Relaxed structures from a DFT study of gaseous TeH(NHMe); name: hydrido(methylamido)tellurium

They can include metastable forms and fragments. An ion may have rearranged or come apart. Learned potentials proposed many of the starting structures.

The neutral form of TeH(NHMe) (1 C, 5 H, 1 N and 1 Te atoms, singlet), relaxed in ωB97X-D3(BJ):
8
pbc="F F F"
Te 1.278 0.534 1.57
H -0.155 1.193 2.112
C -0.411 -0.6 -0.579
N 0.749 0.253 -0.342
H -0.542 -0.741 -1.656
H -0.231 -1.578 -0.127
H -1.347 -0.202 -0.163
H 0.659 1.142 -0.815

The cation of TeH(NHMe) (1 C, 5 H, 1 N and 1 Te atoms, charge +1, doublet), relaxed in ωB97X-D3(BJ):
8
pbc="F F F"
Te 1.49 0.043 -1.372
H 2.877 0.012 -0.473
C -1.101 -0.003 0.142
N 0.359 -0.009 0.199
H -1.489 -0.907 0.615
H -1.435 0.028 -0.896
H -1.484 0.875 0.667
H 0.783 -0.039 1.118

The anion of TeH(NHMe) (1 C, 5 H, 1 N and 1 Te atoms, charge -1, doublet), relaxed in ωB97X-D3(BJ):
8
pbc="F F F"
Te 1.31 1.05 2.297
H -0.32 0.758 2.423
C -0.468 -0.514 -0.827
N 0.667 0.169 -1.378
H -1.032 -1.044 -1.602
H -0.153 -1.217 -0.042
H -1.13 0.198 -0.311
H 1.126 0.6 -0.56
